Relaxed point defects in AlCuBe2Te4 (Pmn21)

Each is one defect in a periodic cell, named by the atoms that it adds and removes. Nearby atoms may have rearranged, and its site needn't be the most stable one. Unless it was free, the lattice is the bulk crystal's, which may come from another functional.

One interstitial H atom (Al6Be12Cu6HTe24, charge -1), loosely relaxed in r2SCAN+rVV10:
49
Lattice="0 7.1068 -6.7809 8.1925 0 -6.7809 -8.1925 -7.1068 -6.7809" pbc="T T T"
Te -0.021 1.22 -17.615
Be 1.998 2.435 -16.951
Cu -0.016 -1.21 -16.919
Te 2.065 2.453 -14.483
Te 0.113 -1.286 -14.387
Te -4.103 -1.281 -14.308
Be 2.173 -2.374 -13.636
Cu 4.099 1.215 -13.551
Be 6.185 4.812 -13.577
Cu -4.144 1.135 -13.533
Al -0.017 1.19 -13.547
Al -0.058 -5.482 -13.438
Be -1.223 -2.974 -13.272
H -0.151 -3.79 -12.821
Te -6.205 -2.413 -11.151
Te 2.002 -2.421 -11.148
Te 1.961 4.71 -11.095
Te 6.141 4.714 -11.108
Te -4.104 -5.811 -10.994
Te -1.979 -2.452 -11.028
Te -4.136 1.304 -10.983
Te 4.045 1.291 -11.01
Te -0.025 1.285 -10.922
Be -6.145 -4.658 -10.223
Al -4.107 -1.195 -10.216
Al 4.071 -1.194 -10.169
Be -2.085 2.446 -10.181
Be 6.1 2.448 -10.239
Be 2.008 2.452 -10.183
Be -2.052 -4.696 -10.11
Cu 0.02 -1.151 -10.128
Al 4.041 5.939 -10.09
Te -6.053 -4.627 -7.774
Te 5.951 2.394 -7.815
Te -2.124 -4.68 -7.66
Te -2.111 2.52 -7.716
Te 2.023 2.513 -7.726
Te 0.023 -1.254 -7.581
Te -4.005 -1.216 -7.573
Te 4.064 -1.252 -7.541
Te -0.028 6.047 -7.523
Be 1.992 4.832 -6.863
Be -2.005 -2.4 -6.784
Be 2.049 -2.398 -6.769
Al -0.03 1.25 -6.785
Cu 3.978 1.18 -6.747
Te -1.994 -2.398 -4.307
Te -0.018 1.31 -4.164
Cu -0.02 -1.106 -3.286

One interstitial H atom (Al12Be24Cu12HTe48, charge +1), relaxed in r2SCAN+rVV10:
97
Lattice="8.1925 7.1068 -6.7809 -8.1925 7.1068 -6.7809 0 14.2135 6.7809" pbc="T T T"
Te -2.017 11.764 -11.097
Te 1.983 11.766 -11.088
Te -0.007 15.465 -10.92
Cu -0.018 13.038 -10.124
Cu -0.017 20.103 -10.132
H -1.018 20.472 -9.038
Te 6.087 9.549 -7.708
Te -6.102 9.56 -7.697
Te -2.109 9.554 -7.708
Te 2.09 9.555 -7.698
Te 2.097 16.619 -7.71
Te -2.1 16.655 -7.704
Te -0.013 12.933 -7.579
Te -4.112 12.948 -7.523
Te 4.088 12.945 -7.533
Te -0.018 20.062 -7.437
Al -0.01 8.324 -6.771
Be -6.171 11.819 -6.783
Be -2.061 11.807 -6.779
Be 2.036 11.81 -6.775
Be 6.145 11.812 -6.816
Be 2.171 18.83 -6.785
Cu -4.104 8.283 -6.732
Cu 4.088 8.276 -6.734
Cu -4.108 15.377 -6.734
Al -0.013 15.415 -6.75
Cu 4.11 15.368 -6.73
Be -2.135 18.87 -6.718
Al -0.009 22.651 -6.736
Te -2.006 4.659 -4.318
Te 1.987 4.658 -4.32
Te 6.154 11.741 -4.333
Te -6.207 11.764 -4.291
Te -2.019 11.756 -4.319
Te 1.977 11.759 -4.313
Te -2.027 18.862 -4.29
Te 1.991 18.869 -4.344
Te -4.103 8.378 -4.191
Te 4.087 8.372 -4.191
Te -4.099 15.488 -4.191
Te 4.089 15.481 -4.19
Te -4.113 22.597 -4.186
Te 4.091 22.595 -4.188
Te -0.005 8.366 -4.141
Te -0.011 15.468 -4.128
Te -0.005 22.593 -4.123
Al -4.106 5.885 -3.382
Cu -0.007 5.938 -3.358
Al 4.08 5.883 -3.373
Be -6.152 9.478 -3.382
Be -2.056 9.5 -3.385
Be 2.043 9.501 -3.382
Be 6.137 9.476 -3.38
Al -4.092 13.006 -3.375
Al 4.061 12.995 -3.373
Be -6.134 16.623 -3.384
Be -2.056 16.604 -3.365
Be 2.035 16.607 -3.386
Be 6.135 16.615 -3.392
Al -4.125 20.112 -3.364
Al 4.088 20.107 -3.382
Cu -0.011 20.151 -3.369
Be -2.07 23.726 -3.381
Be 2.055 23.728 -3.372
Cu -0.024 13.036 -3.342
Te -2.1 9.554 -0.924
Te 2.095 9.556 -0.921
Te -6.084 16.673 -0.926
Te -2.103 16.658 -0.914
Te 2.092 16.666 -0.93
Te 6.067 16.667 -0.932
Te -0.01 5.831 -0.808
Te -0.004 12.939 -0.797
Te -0.009 20.048 -0.817
Te 4.081 20.062 -0.754
Te -4.076 12.956 -0.749
Te 4.076 12.954 -0.741
Te -4.106 20.065 -0.741
Al -0.006 1.218 0.01
Al -0.001 8.323 -0.003
Be -2.03 11.804 0.013
Be 2.026 11.808 0.016
Al 0.001 15.433 0.018
Be -6.153 18.936 0.017
Be -2.053 18.922 0.003
Be 2.034 18.922 0.002
Be 6.13 18.932 0.007
Cu -4.101 15.386 0.057
Cu 4.078 15.385 0.056
Te -2.008 11.764 2.467
Te 1.977 11.769 2.472
Te 0.006 8.376 2.632
Te -0.007 15.477 2.645
Cu -0.016 13.054 3.441
Be -2.053 16.617 3.393
Be 2.037 16.622 3.401
Te -0.012 12.94 5.984

One interstitial H atom (Al12Be24Cu12HTe48, atomic moments summing to 0.7 μB), relaxed in r2SCAN+rVV10:
97
Lattice="8.1925 7.1068 -6.7809 -8.1925 7.1068 -6.7809 0 14.2135 6.7809" pbc="T T T"
Te -2.009 11.773 -11.092
Te 1.997 11.765 -11.112
Te 0.019 15.424 -10.924
Cu 0.007 13.011 -10.105
Te 6.087 9.518 -7.771
Te -6.112 9.578 -7.694
Te -2.103 9.564 -7.711
Te 2.1 9.58 -7.697
Te -2.1 16.66 -7.722
Te 2.086 16.66 -7.712
Te 0.01 12.926 -7.561
Te 4.094 12.964 -7.563
Te -4.116 12.946 -7.514
Te -0.001 20.035 -7.528
Be 6.146 11.784 -6.928
Al 0.002 8.343 -6.775
Be -2.053 11.818 -6.775
Al -0.012 15.424 -6.769
Cu 4.101 15.396 -6.764
Be 2.068 18.91 -6.775
Al -0.017 22.555 -6.776
Cu -4.106 8.296 -6.742
Cu 4.088 8.273 -6.745
Be -6.184 11.834 -6.738
Be 2.071 11.829 -6.715
Cu -4.102 15.388 -6.743
Be -2.063 18.911 -6.744
Te 6.15 11.535 -4.515
Te -2.01 4.698 -4.33
Te 1.983 4.661 -4.332
Te -2.021 11.805 -4.317
Te -6.357 11.873 -4.255
Te 2.14 11.874 -4.26
Te -2 18.877 -4.293
Te 1.997 18.881 -4.318
Te -4.119 8.441 -4.202
Te 0.008 8.429 -4.152
Te 4.074 8.356 -4.196
Te -4.096 15.503 -4.196
Te 4.107 15.544 -4.228
Te -4.107 22.613 -4.188
Te 4.08 22.614 -4.208
Te -0.01 15.479 -4.143
Te -0.004 22.603 -4.144
Al -4.119 5.935 -3.405
Al 4.071 5.875 -3.368
Cu 0.002 5.985 -3.387
Be 6.146 9.391 -3.395
Be -2.057 9.547 -3.406
Be -6.187 9.568 -3.393
Be 2.064 9.593 -3.41
Al -4.15 13.011 -3.386
Cu 0.043 13.033 -3.375
Be -6.14 16.633 -3.401
Be -2.05 16.622 -3.377
Be 2.041 16.618 -3.402
Be 6.124 16.685 -3.42
Al -4.102 20.119 -3.379
Al 4.088 20.129 -3.384
Be -2.057 23.733 -3.387
Be 2.046 23.739 -3.379
Al 4.439 13.108 -3.313
Cu 7.676 13.175 -3.261
Cu 0.002 20.174 -3.35
H 6.188 13.741 -2.79
Te -2.105 9.583 -0.949
Te 2.101 9.561 -0.944
Te -6.104 16.663 -0.944
Te -2.102 16.668 -0.922
Te 2.102 16.657 -0.945
Te 6.084 16.671 -0.947
Te -0.003 5.848 -0.843
Te 0.004 12.944 -0.822
Te -4.096 12.959 -0.758
Te -4.107 20.073 -0.751
Te 0.003 20.059 -0.804
Te 4.089 20.057 -0.756
Te 4.096 12.938 -0.715
Al -0.008 1.209 0.002
Al -0.01 8.341 -0.033
Be -2.04 11.835 -0.01
Be 2.038 11.809 -0.003
Cu -4.108 15.391 0.032
Al 0.004 15.431 -0.007
Cu 4.098 15.378 0.043
Be -6.149 18.92 -0.006
Be -2.049 18.935 -0.008
Be 2.045 18.912 -0.011
Be 6.139 18.918 0.003
Te -2.001 11.825 2.45
Te 1.992 11.783 2.459
Te -0.015 8.436 2.595
Te -0.002 15.494 2.621
Be -2.057 16.629 3.343
Cu 0.002 13.075 3.431
Be 2.034 16.633 3.398
Te -0.006 12.934 5.973
